Relaxed crystal structures

Lu2Ru2O7 (Fd-3m), relaxed in r2SCAN:
{"group": "Fd-3m", "origin": 2, "cell": {"a": 10.051}, "sites": [["Lu", "16c", 0, 0, 0], ["Ru", "16d", 0.5, 0.5, 0.5], ["O", "8a", 0.125, 0.125, 0.125], ["O", "48f", 0.4111, 0.125, 0.125]]}

CuPdO2 (P42/mmc), relaxed in r2SCAN:
{"group": "P4_2/mmc", "cell": {"a": 5.935, "c": 5.277}, "sites": [["Cu", "4j", 0.2431, 0, 0], ["Pd", "4m", 0.2465, 0.5, 0], ["O", "2e", 0, 0, 0.25], ["O", "2f", 0.5, 0.5, 0.25], ["O", "4i", 0, 0.5, 0.2628]]}
